Relaxed structures: I4/mcm KN3(112) on Cmcm KCuO2(010)

1 cell of KN3(112) on 2 of KCuO2(010), with [11-1] along [001]; the film is strained by +0.4% and −1.8% in the plane and +1.8% along its normal. The learned potential PET-MAD placed the film on the substrate, for up to three pairs of terminations. DFT then relaxed up to 6 Å on each side of the interface, with the rest of the substrate held and the rest of the film rigid, and the same atoms of each slab alone.

The interface (16 Cu, 30 K, 42 N and 32 O atoms), relaxed in r2SCAN+rVV10:
120
Lattice="0 5.4063 0 -8.6021 0 0 0 0 56" pbc="T T F"
K -6.446 1.352 7.54
K -2.145 1.352 7.54
O -8.596 0.027 8.455
O -4.295 0.027 8.455
O -8.597 2.677 8.456
O -4.296 2.677 8.456
Cu -8.6 4.055 9.636
Cu -4.299 4.055 9.636
Cu -8.6 1.351 9.708
Cu -4.299 1.351 9.708
O -4.303 2.732 10.888
O -0.002 2.732 10.888
O -4.3 5.377 10.889
O 0.001 5.377 10.889
K -6.446 4.053 11.974
K -2.145 4.053 11.974
K -4.301 1.352 13.139
K 0 1.352 13.139
O -6.452 0.025 14.229
O -2.151 0.025 14.229
O -6.452 2.678 14.229
O -2.151 2.678 14.229
Cu -6.452 4.055 15.423
Cu -2.151 4.055 15.423
Cu -6.452 1.352 15.482
Cu -2.151 1.352 15.482
O -6.452 2.729 16.676
O -2.151 2.729 16.676
O -6.452 5.381 16.676
O -2.151 5.381 16.676
K -4.301 4.055 17.766
K 0 4.055 17.766
K -6.452 1.352 18.935
K -2.151 1.352 18.935
O -4.301 0.025 20.025
O 0 0.025 20.025
O -4.301 2.678 20.025
O 0 2.678 20.025
Cu -4.301 4.055 21.218
Cu 0 4.055 21.218
Cu -4.301 1.352 21.278
Cu 0 1.352 21.278
O -4.301 2.729 22.471
O 0 2.729 22.471
O -4.301 5.381 22.471
O 0 5.381 22.471
K -6.452 4.055 23.562
K -2.151 4.055 23.562
K -8.598 1.356 24.722
K -4.297 1.353 24.715
O -6.444 0.035 25.813
O -2.15 0.034 25.813
O -6.433 2.689 25.814
O -2.161 2.688 25.814
Cu -6.431 4.065 26.999
Cu -2.157 4.065 26.998
Cu -6.436 1.362 27.059
Cu -2.153 1.362 27.059
O -6.421 2.73 28.245
O -2.162 2.73 28.244
O -6.454 5.402 28.25
O -2.129 5.402 28.25
K -8.595 4.023 29.05
K -4.292 4.135 29.14
K -6.433 1.265 31.14
K -2.116 1.255 31.163
N -4.269 2.786 31.469
N -8.576 3.935 31.708
N -7.4 3.938 31.658
N -1.151 3.934 31.683
N -4.274 3.89 31.854
N -4.279 5.02 32.194
N -8.57 1.111 33.178
N -8.553 1.947 34.009
K -6.459 4.715 34.214
K -2.129 4.653 34.241
N -5.443 1.945 34.284
N -4.269 1.918 34.299
N -3.092 1.9 34.308
N -8.541 2.779 34.837
N -4.409 4.416 36.069
N -7.35 0.082 36.917
K -2.076 2.432 36.897
N -1.024 4.901 36.941
N -8.488 5.195 36.93
N -4.188 5.188 36.932
K -6.298 2.54 36.97
N -3.967 0.553 37.794
N -0.108 2.287 38.808
K -6.377 0.302 39.636
K -1.997 0.41 39.708
N -5.325 2.771 39.679
N -8.489 3.058 39.67
N -4.187 3.065 39.668
N -3.049 3.358 39.656
N -8.268 3.83 40.533
N -4.409 0.157 41.546
N -1.024 0.641 42.418
N -8.488 0.935 42.407
N -4.188 0.929 42.409
N -7.35 1.228 42.394
K -2.076 3.579 42.374
K -6.298 3.687 42.447
N -3.967 1.7 43.272
N -8.474 3.3 44.427
K -6.279 1.491 45.149
N -5.304 4.195 45.123
K -1.944 1.437 45.187
N -2.957 4.145 45.174
N -8.458 4.154 45.231
N -4.129 4.171 45.153
N -8.438 5.012 46.036
N -4.128 1.116 47.155
N -8.425 2.057 47.819
N -7.25 2.065 47.787
N -4.131 2.095 47.816
K -6.199 4.735 47.844
N -0.998 2.047 47.857
K -2.061 4.721 47.879
N -4.137 3.06 48.471

The strained slab of I4/mcm KN3(112) alone (14 K and 42 N atoms), relaxed in r2SCAN+rVV10:
56
Lattice="0 5.4063 0 -8.6021 0 0 0 0 30.72" pbc="T T F"
N -4.256 3.063 6.568
K -6.346 1.41 7.154
K -2.176 1.403 7.184
N -4.26 4.03 7.225
N -8.567 4.072 7.217
N -7.39 4.075 7.197
N -1.143 4.072 7.236
N -4.263 5.008 7.89
N -8.558 1.121 9.014
N -8.533 1.981 9.819
K -6.443 4.698 9.848
N -3.078 1.943 9.918
N -5.429 1.987 9.87
N -4.255 1.964 9.893
K -2.107 4.646 9.879
N -8.511 2.836 10.624
N -4.413 4.434 11.757
N -7.354 0.099 12.604
K -2.079 2.449 12.584
N -1.028 4.918 12.628
N -8.492 5.212 12.617
N -4.192 5.205 12.619
K -6.302 2.557 12.657
N -3.971 0.57 13.482
N -0.112 2.304 14.495
K -6.38 0.319 15.323
N -3.053 3.375 15.343
K -2.001 0.428 15.396
N -5.329 2.788 15.367
N -8.493 3.076 15.358
N -4.191 3.082 15.355
N -8.272 3.847 16.22
N -4.413 0.174 17.234
N -1.028 0.659 18.105
N -4.192 0.946 18.096
N -8.492 0.953 18.094
N -7.354 1.246 18.081
K -2.079 3.596 18.061
K -6.302 3.704 18.134
N -3.971 1.717 18.959
N -8.477 3.317 20.114
K -6.282 1.508 20.836
N -5.308 4.212 20.81
N -4.133 4.189 20.84
K -1.948 1.454 20.874
N -8.462 4.171 20.918
N -2.961 4.162 20.861
N -8.442 5.03 21.724
N -4.131 1.133 22.842
N -8.429 2.074 23.507
N -7.253 2.082 23.474
N -4.135 2.112 23.503
N -1.002 2.064 23.544
K -6.203 4.752 23.532
K -2.064 4.739 23.567
N -4.141 3.078 24.159
